Relaxed structures from a DFT study of an adlayer of iPr-dad on Al/Ni-terminated NiAl(110)

They can include metastable forms and reference structures, such as a clean host or a free molecule. Learned potentials proposed many of the starting structures, and made any amorphous part.

A slab (Al56C8H16N2Ni56), relaxed in rev-vdW-DF2 with the first 56 atoms held:
138
Lattice="14.112 0 0 -4.704 11.6418 0 0 0 27.5" pbc="T T F"
Ni 0 0 6
Ni 7.056 0 6
Al 4.704 0.832 6
Al 11.76 0.832 6
Ni 2.352 1.663 6
Ni 9.408 1.663 6
Al 0 2.495 6
Al 7.056 2.495 6
Ni 4.704 3.326 6
Ni 11.76 3.326 6
Al 2.352 4.158 6
Al 9.408 4.158 6
Ni 0 4.989 6
Ni 7.056 4.989 6
Al -2.352 5.821 6
Al 4.704 5.821 6
Ni 2.352 6.652 6
Ni 9.408 6.652 6
Al 0 7.484 6
Al 7.056 7.484 6
Ni -2.352 8.316 6
Ni 4.704 8.316 6
Al 2.352 9.147 6
Al 9.408 9.147 6
Ni 0 9.979 6
Ni 7.056 9.979 6
Al -2.352 10.81 6
Al 4.704 10.81 6
Ni 3.528 0 8.037
Ni 10.584 0 8.037
Al 1.176 0.832 8.037
Al 8.232 0.832 8.037
Ni 5.88 1.663 8.037
Ni 12.936 1.663 8.037
Al 3.528 2.495 8.037
Al 10.584 2.495 8.037
Ni 1.176 3.326 8.037
Ni 8.232 3.326 8.037
Al -1.176 4.158 8.037
Al 5.88 4.158 8.037
Ni 3.528 4.989 8.037
Ni 10.584 4.989 8.037
Al 1.176 5.821 8.037
Al 8.232 5.821 8.037
Ni -1.176 6.652 8.037
Ni 5.88 6.652 8.037
Al 3.528 7.484 8.037
Al 10.584 7.484 8.037
Ni 1.176 8.316 8.037
Ni 8.232 8.316 8.037
Al -1.176 9.147 8.037
Al 5.88 9.147 8.037
Ni -3.528 9.979 8.037
Ni 3.528 9.979 8.037
Al 1.176 10.81 8.037
Al 8.232 10.81 8.037
Ni 0.003 0.006 10.043
Al 11.767 0.855 10.045
Ni 2.338 1.65 10.036
Ni 11.766 3.339 10.039
Ni -0.001 4.982 10.046
Ni 2.345 6.632 10.047
Ni 9.435 6.662 10.015
Al 7.076 7.506 10.043
Ni -2.35 8.31 10.041
Ni 4.708 8.318 10.023
Al 2.339 9.133 10.044
Ni -0.022 9.955 10.018
Ni 7.074 10 10.028
Al 4.685 0.811 10.05
Ni 9.381 1.68 10.114
Al -0.001 2.495 10.068
Al 7.041 2.491 10.136
Ni 4.721 3.322 10.098
Al 2.343 4.145 10.055
Al 9.405 4.157 10.097
Ni 7.049 4.986 10.078
Al -2.341 5.823 10.063
Al 4.697 5.833 10.064
Al -0.002 7.472 10.069
Al 9.419 9.153 10.066
Al -2.365 10.797 10.055
Al 4.708 10.818 10.077
Ni 7.064 0.028 10.158
Ni 5.919 6.714 11.948
Ni 3.506 9.914 11.946
Ni 10.664 0.015 11.958
Ni 12.947 1.663 11.992
Ni 1.159 3.323 11.997
Ni 3.497 4.971 11.977
Ni 10.626 5.029 11.994
Ni -1.169 6.646 12.002
Ni 1.18 8.275 11.994
Ni 8.251 8.355 11.989
Ni -3.522 9.976 12.001
Ni -1.234 11.594 11.979
Ni 5.764 1.543 12.06
Al 3.475 2.481 12.145
Ni 8.257 3.297 12.09
Al 8.29 5.892 12.088
Al 1.129 10.721 12.124
Al 1.167 0.828 12.214
Al 10.623 2.521 12.18
Al -1.173 4.156 12.213
Al 5.845 4.27 12.186
Al 1.17 5.805 12.209
Al 3.544 7.457 12.184
Al 10.598 7.497 12.209
Al -1.177 9.122 12.204
Al 5.89 9.174 12.164
Al 8.257 10.818 12.208
Al 8.347 0.782 12.341
N 6.898 3.523 13.624
C 6.121 2.329 13.948
N 7.883 0.629 14.237
H 7.712 5.279 14.371
H 4.092 10.412 14.359
C 6.694 1.138 14.508
H 5.182 2.569 14.47
C 7.292 4.349 14.813
H 10.407 0.524 15.049
H 9.239 3.407 15.016
H 5.3 5.214 15.049
C 3.758 11.191 15.074
H 6.044 0.615 15.225
H 1.913 10.106 15.518
C 8.387 3.701 15.648
C 6.095 4.767 15.668
C 9.708 0.087 15.778
C 2.785 10.53 16.04
H 8.012 2.806 16.168
H 5.672 3.917 16.224
H 5.523 10.91 16.301
H 8.744 4.408 16.412
H 6.417 5.517 16.405
H 9.443 0.861 16.515
H 3.305 9.7 16.541
H 2.433 11.22 16.824

A slab (Al56C8H16N2Ni56), relaxed in rev-vdW-DF2 with the first 56 atoms held:
138
Lattice="14.112 0 0 -4.704 11.6418 0 0 0 27.5" pbc="T T F"
Ni 0 0 6
Ni 7.056 0 6
Al 4.704 0.832 6
Al 11.76 0.832 6
Ni 2.352 1.663 6
Ni 9.408 1.663 6
Al 0 2.495 6
Al 7.056 2.495 6
Ni 4.704 3.326 6
Ni 11.76 3.326 6
Al 2.352 4.158 6
Al 9.408 4.158 6
Ni 0 4.989 6
Ni 7.056 4.989 6
Al -2.352 5.821 6
Al 4.704 5.821 6
Ni 2.352 6.652 6
Ni 9.408 6.652 6
Al 0 7.484 6
Al 7.056 7.484 6
Ni -2.352 8.316 6
Ni 4.704 8.316 6
Al 2.352 9.147 6
Al 9.408 9.147 6
Ni 0 9.979 6
Ni 7.056 9.979 6
Al -2.352 10.81 6
Al 4.704 10.81 6
Ni 3.528 0 8.037
Ni 10.584 0 8.037
Al 1.176 0.832 8.037
Al 8.232 0.832 8.037
Ni 5.88 1.663 8.037
Ni 12.936 1.663 8.037
Al 3.528 2.495 8.037
Al 10.584 2.495 8.037
Ni 1.176 3.326 8.037
Ni 8.232 3.326 8.037
Al -1.176 4.158 8.037
Al 5.88 4.158 8.037
Ni 3.528 4.989 8.037
Ni 10.584 4.989 8.037
Al 1.176 5.821 8.037
Al 8.232 5.821 8.037
Ni -1.176 6.652 8.037
Ni 5.88 6.652 8.037
Al 3.528 7.484 8.037
Al 10.584 7.484 8.037
Ni 1.176 8.316 8.037
Ni 8.232 8.316 8.037
Al -1.176 9.147 8.037
Al 5.88 9.147 8.037
Ni -3.528 9.979 8.037
Ni 3.528 9.979 8.037
Al 1.176 10.81 8.037
Al 8.232 10.81 8.037
Ni 7.036 0.014 10.046
Al 11.734 0.844 10.049
Ni 9.383 1.654 10.038
Al -0.013 2.522 10.05
Ni 4.72 3.334 10.022
Ni 11.741 3.32 10.038
Al 2.369 4.174 10.045
Ni 0.015 5.005 10.043
Ni 7.058 5.003 10.045
Ni 2.372 6.668 10.043
Ni 4.699 8.305 10.017
Al 4.682 10.802 10.042
Al 4.678 0.836 10.102
Ni 2.316 1.649 10.086
Al 7.05 2.504 10.07
Al 9.392 4.154 10.059
Al 4.715 5.823 10.066
Al 11.76 5.794 10.057
Ni 9.388 6.663 10.051
Al 0.029 7.486 10.055
Al 7.068 7.502 10.1
Ni -2.344 8.301 10.058
Al 2.352 9.162 10.051
Al 9.417 9.157 10.094
Ni -0.005 10.011 10.053
Ni 7.078 10.002 10.087
Al -2.368 10.806 10.092
Ni 9.407 11.636 10.163
Ni 5.889 1.695 12.002
Ni 12.885 1.72 11.958
Ni 8.225 3.331 12.001
Ni 1.199 3.395 11.958
Ni 10.561 4.902 11.993
Ni 3.54 5.016 11.992
Ni -1.128 6.597 11.969
Ni 5.868 6.645 12.003
Ni 1.266 8.32 11.991
Ni 3.501 9.993 11.986
Ni 5.798 11.638 11.958
Al 3.558 2.553 12.1
Al 10.637 7.282 12.133
Ni 8.264 8.348 12.083
Al -1.005 9.037 12.132
Al 5.818 9.137 12.101
Ni -3.281 9.623 12.095
Ni -1.226 11.62 12.08
Al 8.199 0.842 12.213
Al 1.081 0.981 12.208
Al 10.552 2.459 12.213
Al -1.173 4.153 12.195
Al 5.885 4.171 12.21
Al 1.207 5.844 12.2
Al 8.225 5.82 12.19
Al 3.559 7.491 12.216
Al 1.168 10.833 12.197
Al 8.116 10.944 12.211
N 1.981 0.152 13.679
N 8.604 9.825 13.682
C 9.979 9.593 13.961
C -2.964 10.421 13.963
H 2.778 1.928 14.39
H 6.669 9.769 14.421
H 10.16 8.671 14.533
H -2.154 9.943 14.532
C 2.458 0.971 14.848
H 7.63 7.484 14.773
H 4.465 0.125 14.854
C 7.682 9.659 14.858
H 0.458 1.713 15.279
H 12.526 0.126 15.386
C 7.762 8.286 15.516
C 3.664 0.376 15.566
C 1.322 1.29 15.812
C 7.867 10.782 15.872
H 8.716 8.132 16.043
H -1.303 11.117 16.143
H 4.061 1.115 16.277
H 6.959 8.195 16.262
H 1 0.39 16.353
H 8.832 10.685 16.389
H 1.663 2.027 16.556
H 7.073 10.733 16.632

A slab (Al56C8H16N2Ni56), relaxed in rev-vdW-DF2 with the first 56 atoms held:
138
Lattice="14.112 0 0 -4.704 11.6418 0 0 0 27.5" pbc="T T F"
Ni 0 0 6
Ni 7.056 0 6
Al 4.704 0.832 6
Al 11.76 0.832 6
Ni 2.352 1.663 6
Ni 9.408 1.663 6
Al 0 2.495 6
Al 7.056 2.495 6
Ni 4.704 3.326 6
Ni 11.76 3.326 6
Al 2.352 4.158 6
Al 9.408 4.158 6
Ni 0 4.989 6
Ni 7.056 4.989 6
Al -2.352 5.821 6
Al 4.704 5.821 6
Ni 2.352 6.652 6
Ni 9.408 6.652 6
Al 0 7.484 6
Al 7.056 7.484 6
Ni -2.352 8.316 6
Ni 4.704 8.316 6
Al 2.352 9.147 6
Al 9.408 9.147 6
Ni 0 9.979 6
Ni 7.056 9.979 6
Al -2.352 10.81 6
Al 4.704 10.81 6
Ni 3.528 0 8.037
Ni 10.584 0 8.037
Al 1.176 0.832 8.037
Al 8.232 0.832 8.037
Ni 5.88 1.663 8.037
Ni 12.936 1.663 8.037
Al 3.528 2.495 8.037
Al 10.584 2.495 8.037
Ni 1.176 3.326 8.037
Ni 8.232 3.326 8.037
Al -1.176 4.158 8.037
Al 5.88 4.158 8.037
Ni 3.528 4.989 8.037
Ni 10.584 4.989 8.037
Al 1.176 5.821 8.037
Al 8.232 5.821 8.037
Ni -1.176 6.652 8.037
Ni 5.88 6.652 8.037
Al 3.528 7.484 8.037
Al 10.584 7.484 8.037
Ni 1.176 8.316 8.037
Ni 8.232 8.316 8.037
Al -1.176 9.147 8.037
Al 5.88 9.147 8.037
Ni -3.528 9.979 8.037
Ni 3.528 9.979 8.037
Al 1.176 10.81 8.037
Al 8.232 10.81 8.037
Ni -0.004 0.011 10.045
Ni 2.336 1.651 10.035
Al 7.051 2.519 10.048
Ni 4.691 3.323 10.031
Ni 11.782 3.344 10.014
Al 9.426 4.183 10.043
Ni 0.003 4.99 10.044
Ni 7.067 5.006 10.042
Ni 2.338 6.628 10.019
Ni 9.414 6.676 10.044
Al -0.018 7.476 10.039
Ni -2.363 8.318 10.027
Al 4.693 0.834 10.06
Al 11.753 0.846 10.085
Ni 9.385 1.659 10.08
Al 0.001 2.499 10.063
Al 2.342 4.142 10.063
Al -2.347 5.83 10.065
Al 4.701 5.803 10.061
Al 7.069 7.493 10.059
Ni 4.697 8.308 10.058
Al 2.358 9.145 10.101
Al 9.4 9.164 10.06
Ni 0.028 9.988 10.1
Ni 7.04 10.021 10.067
Al -2.36 10.801 10.051
Al 4.684 10.808 10.116
Ni 2.36 11.63 10.2
Ni 1.105 8.229 11.947
Ni 5.851 1.726 11.952
Ni 12.962 1.703 11.996
Ni 1.17 3.314 11.999
Ni 8.259 3.404 11.953
Ni 3.515 4.917 11.987
Ni 10.596 5.038 11.992
Ni 5.897 6.617 11.975
Ni -1.173 6.652 11.996
Ni 8.275 8.33 11.998
Ni -3.54 9.991 11.988
Ni -1.227 11.636 11.967
Ni 10.602 0.019 12.064
Al 10.627 2.578 12.087
Al 3.523 7.326 12.148
Al 5.969 9.066 12.121
Ni 3.648 9.69 12.134
Al 1.162 0.833 12.215
Al 8.18 0.99 12.22
Al 3.511 2.463 12.208
Al -1.171 4.174 12.209
Al 5.887 4.161 12.195
Al 1.171 5.785 12.202
Al 8.246 5.854 12.2
Al 10.602 7.504 12.208
Al -1.216 9.139 12.151
Al 8.239 10.831 12.194
Al 1.113 10.901 12.279
N 9.214 0.216 13.64
N 1.665 10.454 14.035
C 4.201 10.494 13.952
C 2.923 9.917 14.193
H 9.919 2.019 14.396
H 5.006 9.95 14.468
H -0.334 10.244 14.53
H 11.714 0.326 14.794
C 9.656 1.03 14.825
H 2.991 8.972 14.753
H 0.742 7.985 14.868
C 0.633 10.157 15.066
H 7.627 1.664 15.294
C 10.896 0.474 15.515
H 5.278 0.593 15.709
C 0.705 8.751 15.659
C 8.508 1.245 15.804
H 5.988 11.162 16.024
C 0.627 11.232 16.154
H 8.218 0.295 16.276
H 11.239 1.187 16.279
H -0.196 8.57 16.262
H 1.574 8.622 16.323
H 8.816 1.939 16.599
H -0.248 11.094 16.808
H 1.531 11.17 16.777

A slab (Al56C8H16N2Ni56), relaxed in rev-vdW-DF2 with the first 56 atoms held:
138
Lattice="14.112 0 0 -4.704 11.6418 0 0 0 27.5" pbc="T T F"
Ni 0 0 6
Ni 7.056 0 6
Al 4.704 0.832 6
Al 11.76 0.832 6
Ni 2.352 1.663 6
Ni 9.408 1.663 6
Al 0 2.495 6
Al 7.056 2.495 6
Ni 4.704 3.326 6
Ni 11.76 3.326 6
Al 2.352 4.158 6
Al 9.408 4.158 6
Ni 0 4.989 6
Ni 7.056 4.989 6
Al -2.352 5.821 6
Al 4.704 5.821 6
Ni 2.352 6.652 6
Ni 9.408 6.652 6
Al 0 7.484 6
Al 7.056 7.484 6
Ni -2.352 8.316 6
Ni 4.704 8.316 6
Al 2.352 9.147 6
Al 9.408 9.147 6
Ni 0 9.979 6
Ni 7.056 9.979 6
Al -2.352 10.81 6
Al 4.704 10.81 6
Ni 3.528 0 8.037
Ni 10.584 0 8.037
Al 1.176 0.832 8.037
Al 8.232 0.832 8.037
Ni 5.88 1.663 8.037
Ni 12.936 1.663 8.037
Al 3.528 2.495 8.037
Al 10.584 2.495 8.037
Ni 1.176 3.326 8.037
Ni 8.232 3.326 8.037
Al -1.176 4.158 8.037
Al 5.88 4.158 8.037
Ni 3.528 4.989 8.037
Ni 10.584 4.989 8.037
Al 1.176 5.821 8.037
Al 8.232 5.821 8.037
Ni -1.176 6.652 8.037
Ni 5.88 6.652 8.037
Al 3.528 7.484 8.037
Al 10.584 7.484 8.037
Ni 1.176 8.316 8.037
Ni 8.232 8.316 8.037
Al -1.176 9.147 8.037
Al 5.88 9.147 8.037
Ni -3.528 9.979 8.037
Ni 3.528 9.979 8.037
Al 1.176 10.81 8.037
Al 8.232 10.81 8.037
Ni 2.34 1.669 10.039
Ni 9.418 1.679 10.017
Ni 11.75 3.328 10.046
Ni -0.008 4.979 10.037
Ni 7.058 4.982 10.043
Ni 2.363 6.645 10.03
Ni 9.403 6.648 10.035
Ni 4.721 8.322 10.039
Al 9.398 9.133 10.041
Ni 7.064 9.977 10.045
Al 4.724 10.819 10.042
Ni 9.389 11.635 10.024
Al 4.702 0.826 10.091
Al 11.757 0.834 10.062
Al -0.018 2.494 10.062
Al 7.051 2.484 10.101
Ni 4.728 3.308 10.063
Al 2.353 4.17 10.065
Al 9.404 4.162 10.065
Al 4.715 5.819 10.067
Al 11.751 5.82 10.057
Al 0.002 7.477 10.058
Al 7.058 7.477 10.071
Ni -2.332 8.333 10.084
Al 2.367 9.133 10.053
Al -2.355 10.816 10.093
Ni 2.34 11.625 10.079
Ni -0.008 9.994 10.18
Ni 3.375 0.208 12.048
Ni 12.897 1.67 11.993
Ni 1.13 3.347 11.978
Ni 8.259 3.345 12
Ni 3.544 5.033 11.996
Ni 10.58 4.988 11.994
Ni -1.185 6.631 11.968
Ni 5.889 6.652 12
Ni 1.2 8.266 11.957
Ni 8.233 8.312 11.993
Ni -3.602 9.937 11.95
Ni 3.6 9.98 11.952
Ni 5.905 11.636 11.987
Al 8.302 0.851 12.098
Ni 5.847 1.654 12.089
Al 3.468 2.609 12.127
Al 1.082 0.854 12.165
Al 10.578 2.498 12.21
Al -1.194 4.16 12.198
Al 5.891 4.158 12.189
Al 1.174 5.816 12.194
Al 8.232 5.823 12.204
Al 3.542 7.502 12.199
Al 10.568 7.464 12.155
Al 5.903 9.139 12.206
Al 1.289 10.706 12.206
Al 8.223 10.809 12.208
Al -1.148 9.127 12.306
N 5.551 0.239 13.641
C 4.112 0.272 13.956
N -1.269 9.547 14.23
H 7.474 0.379 14.402
H 3.866 1.193 14.507
H -2.031 7.643 14.469
C -1.252 10.799 14.619
C 6.45 0.399 14.831
H 6.372 2.571 14.845
C -1.792 8.493 15.138
H 10.291 9.285 15.165
H 1.764 9.904 15.262
H 0.211 7.733 15.52
H -1.843 11.065 15.511
C 6.275 1.732 15.55
C 1.647 10.86 15.794
C -3.072 8.888 15.869
H 5.297 1.802 16.052
C -0.691 8.015 16.084
H 7.051 1.84 16.322
H 0.681 10.855 16.322
H 10.615 7.995 16.351
H -1.039 7.134 16.642
H 2.438 10.935 16.555
H -2.895 9.632 16.66
H -0.422 8.8 16.807

A slab (Al56C8H16N2Ni56), relaxed in rev-vdW-DF2 with the first 56 atoms held:
138
Lattice="14.112 0 0 -4.704 11.6418 0 0 0 27.5" pbc="T T F"
Ni 0 0 6
Ni 7.056 0 6
Al 4.704 0.832 6
Al 11.76 0.832 6
Ni 2.352 1.663 6
Ni 9.408 1.663 6
Al 0 2.495 6
Al 7.056 2.495 6
Ni 4.704 3.326 6
Ni 11.76 3.326 6
Al 2.352 4.158 6
Al 9.408 4.158 6
Ni 0 4.989 6
Ni 7.056 4.989 6
Al -2.352 5.821 6
Al 4.704 5.821 6
Ni 2.352 6.652 6
Ni 9.408 6.652 6
Al 0 7.484 6
Al 7.056 7.484 6
Ni -2.352 8.316 6
Ni 4.704 8.316 6
Al 2.352 9.147 6
Al 9.408 9.147 6
Ni 0 9.979 6
Ni 7.056 9.979 6
Al -2.352 10.81 6
Al 4.704 10.81 6
Ni 3.528 0 8.037
Ni 10.584 0 8.037
Al 1.176 0.832 8.037
Al 8.232 0.832 8.037
Ni 5.88 1.663 8.037
Ni 12.936 1.663 8.037
Al 3.528 2.495 8.037
Al 10.584 2.495 8.037
Ni 1.176 3.326 8.037
Ni 8.232 3.326 8.037
Al -1.176 4.158 8.037
Al 5.88 4.158 8.037
Ni 3.528 4.989 8.037
Ni 10.584 4.989 8.037
Al 1.176 5.821 8.037
Al 8.232 5.821 8.037
Ni -1.176 6.652 8.037
Ni 5.88 6.652 8.037
Al 3.528 7.484 8.037
Al 10.584 7.484 8.037
Ni 1.176 8.316 8.037
Ni 8.232 8.316 8.037
Al -1.176 9.147 8.037
Al 5.88 9.147 8.037
Ni -3.528 9.979 8.037
Ni 3.528 9.979 8.037
Al 1.176 10.81 8.037
Al 8.232 10.81 8.037
Ni 9.404 1.666 10.043
Al 7.067 2.506 10.046
Ni 4.717 3.336 10.025
Ni 11.749 3.318 10.049
Ni -0.012 4.991 10.047
Ni 7.055 4.99 10.048
Ni 2.37 6.647 10.014
Ni 9.394 6.643 10.015
Al -0.005 7.477 10.045
Ni 4.721 8.331 10.025
Ni 7.05 9.974 10.04
Al 4.707 10.824 10.05
Ni 7.038 0.005 10.065
Al 4.691 0.816 10.094
Al 11.754 0.828 10.062
Ni 2.359 1.665 10.067
Al -0.018 2.499 10.055
Al 2.353 4.171 10.06
Al 9.404 4.157 10.067
Al 4.716 5.829 10.061
Al 11.756 5.816 10.062
Al 7.055 7.481 10.059
Ni -2.324 8.339 10.089
Al 9.414 9.138 10.076
Al 2.347 9.16 10.059
Al -2.341 10.812 10.099
Ni 9.409 11.608 10.062
Ni -0.051 9.962 10.268
Ni 1.231 8.198 11.916
Ni 10.566 0.003 11.989
Ni 5.914 1.727 11.951
Ni 12.881 1.679 11.996
Ni 8.222 3.337 11.996
Ni 1.157 3.365 11.979
Ni 3.54 5.044 11.986
Ni 10.572 4.963 11.996
Ni -1.166 6.667 11.989
Ni 5.893 6.66 11.994
Ni 8.205 8.29 11.981
Ni -3.579 10.03 12.035
Ni 3.574 9.993 11.965
Ni 3.403 0.22 12.114
Al 1.07 0.936 12.106
Al 3.53 2.625 12.142
Al 10.568 7.431 12.07
Al 8.231 0.848 12.191
Al 10.556 2.491 12.208
Al -1.19 4.168 12.194
Al 5.881 4.187 12.204
Al 1.174 5.802 12.192
Al 8.234 5.82 12.205
Al 3.571 7.501 12.154
Al 5.889 9.149 12.211
Al 1.244 10.797 12.245
Al 8.191 10.815 12.167
Al -0.984 9.034 12.633
N -2.484 9.767 13.711
N 0.263 10.347 13.874
C -2.071 11.103 13.987
C -0.691 11.424 13.99
H 10.421 8.199 14.36
H 1.93 0.12 14.511
H 4.333 0.696 14.505
H 2.375 8.586 14.625
C -3.173 9.052 14.843
H 9.177 10.34 14.799
H 2.831 11.022 14.909
H 0.784 7.89 15.005
C 0.902 10.066 15.211
C 1.502 8.671 15.291
H -1.444 7.831 15.36
H 6.273 0.506 15.476
C 9.867 9.89 15.53
C 1.952 11.121 15.568
C -2.19 8.471 15.854
H 0.083 10.135 15.948
H -3.81 10.693 16.145
H 9.276 9.246 16.196
H 1.841 8.476 16.32
H -1.672 9.264 16.413
H -2.736 7.851 16.582
H 2.291 10.979 16.605

A slab (Al56C16H32N4Ni56), relaxed in rev-vdW-DF2 with the first 56 atoms held:
164
Lattice="14.112 0 0 -4.704 11.6418 0 0 0 27.5" pbc="T T F"
Ni 0 0 6
Ni 7.056 0 6
Al 4.704 0.832 6
Al 11.76 0.832 6
Ni 2.352 1.663 6
Ni 9.408 1.663 6
Al 0 2.495 6
Al 7.056 2.495 6
Ni 4.704 3.326 6
Ni 11.76 3.326 6
Al 2.352 4.158 6
Al 9.408 4.158 6
Ni 0 4.989 6
Ni 7.056 4.989 6
Al -2.352 5.821 6
Al 4.704 5.821 6
Ni 2.352 6.652 6
Ni 9.408 6.652 6
Al 0 7.484 6
Al 7.056 7.484 6
Ni -2.352 8.316 6
Ni 4.704 8.316 6
Al 2.352 9.147 6
Al 9.408 9.147 6
Ni 0 9.979 6
Ni 7.056 9.979 6
Al -2.352 10.81 6
Al 4.704 10.81 6
Ni 3.528 0 8.037
Ni 10.584 0 8.037
Al 1.176 0.832 8.037
Al 8.232 0.832 8.037
Ni 5.88 1.663 8.037
Ni 12.936 1.663 8.037
Al 3.528 2.495 8.037
Al 10.584 2.495 8.037
Ni 1.176 3.326 8.037
Ni 8.232 3.326 8.037
Al -1.176 4.158 8.037
Al 5.88 4.158 8.037
Ni 3.528 4.989 8.037
Ni 10.584 4.989 8.037
Al 1.176 5.821 8.037
Al 8.232 5.821 8.037
Ni -1.176 6.652 8.037
Ni 5.88 6.652 8.037
Al 3.528 7.484 8.037
Al 10.584 7.484 8.037
Ni 1.176 8.316 8.037
Ni 8.232 8.316 8.037
Al -1.176 9.147 8.037
Al 5.88 9.147 8.037
Ni -3.528 9.979 8.037
Ni 3.528 9.979 8.037
Al 1.176 10.81 8.037
Al 8.232 10.81 8.037
Ni 0.021 4.981 10.02
Ni 7.077 4.981 10.02
Al -2.335 5.832 10.041
Al 4.721 5.832 10.041
Ni 2.358 6.648 10.024
Ni 9.414 6.647 10.024
Al -0.002 7.479 10.039
Al 7.054 7.479 10.039
Ni -2.356 8.315 10.007
Ni 4.7 8.315 10.007
Al -2.364 10.816 10.031
Al 4.692 10.816 10.031
Ni 7.011 0 10.103
Ni 14.067 0 10.103
Al 4.687 0.832 10.124
Al 11.743 0.832 10.124
Ni 2.375 1.673 10.092
Ni 9.431 1.673 10.092
Al -0.015 2.48 10.08
Al 7.04 2.48 10.08
Ni 4.695 3.318 10.081
Ni 11.751 3.318 10.081
Al 2.356 4.173 10.054
Al 9.412 4.172 10.054
Al 2.342 9.14 10.051
Al 9.398 9.14 10.051
Ni 0.01 10.015 10.152
Ni 7.066 10.015 10.152
Ni -3.52 9.941 11.936
Ni 3.536 9.941 11.936
Ni 1.184 3.349 11.973
Ni 8.24 3.348 11.974
Ni 3.569 5.041 11.955
Ni 10.625 5.041 11.955
Ni -1.151 6.653 11.987
Ni 5.905 6.653 11.987
Ni 1.167 8.262 11.952
Ni 8.223 8.261 11.952
Al 1.16 0.847 12.127
Al 8.216 0.847 12.127
Ni 5.876 1.627 12.097
Ni 12.932 1.626 12.097
Al -1.125 4.211 12.093
Al 5.931 4.211 12.093
Al -1.2 9.071 12.128
Al 5.856 9.071 12.128
Ni -1.261 11.53 12.056
Ni 5.795 11.53 12.056
Al 3.494 2.608 12.198
Al 10.55 2.608 12.199
Al 1.205 5.811 12.198
Al 8.261 5.811 12.198
Al 3.536 7.485 12.175
Al 10.592 7.485 12.175
Al 1.273 10.754 12.37
Al 8.329 10.754 12.369
N 4.529 1.853 13.645
N 11.586 1.852 13.645
C 3.761 0.653 13.966
C 10.818 0.653 13.966
N 0.834 10.618 14.28
N 7.888 10.616 14.279
H 5.306 3.625 14.389
H 12.368 3.622 14.39
H 1.741 8.759 14.408
H 8.787 8.752 14.404
H 2.811 0.885 14.475
H 9.868 0.886 14.475
C -0.361 11.119 14.547
C 6.695 11.118 14.546
C 4.916 2.683 14.831
C 11.976 2.68 14.832
H -0.167 1.784 15.005
H 6.887 1.791 15.007
H -3.688 10.499 15.005
H 3.366 10.514 15.016
H 2.906 3.494 15.091
H 9.968 3.496 15.093
C 8.477 9.545 15.114
C 1.425 9.55 15.117
H -1.008 10.594 15.267
H 6.046 10.593 15.266
H -0.406 8.473 15.619
H 6.644 8.475 15.623
C 6.038 2.062 15.653
C 13.097 2.057 15.653
C 3.717 3.066 15.701
C 10.779 3.066 15.702
C 2.692 10.094 15.78
C 9.75 10.083 15.773
C 0.473 8.909 16.118
C 7.527 8.909 16.119
H 5.693 1.157 16.177
H 12.75 1.153 16.176
H 3.323 2.201 16.257
H 10.382 2.202 16.258
H 3.224 9.282 16.3
H 10.28 9.269 16.291
H -0.662 2.773 16.412
H 6.388 2.779 16.412
H 4.027 3.821 16.439
H 11.09 3.82 16.44
H 2.452 10.884 16.509
H 9.516 10.875 16.502
H 1.003 8.091 16.627
H 8.055 8.09 16.628
H 0.132 9.618 16.89
H 7.19 9.619 16.891
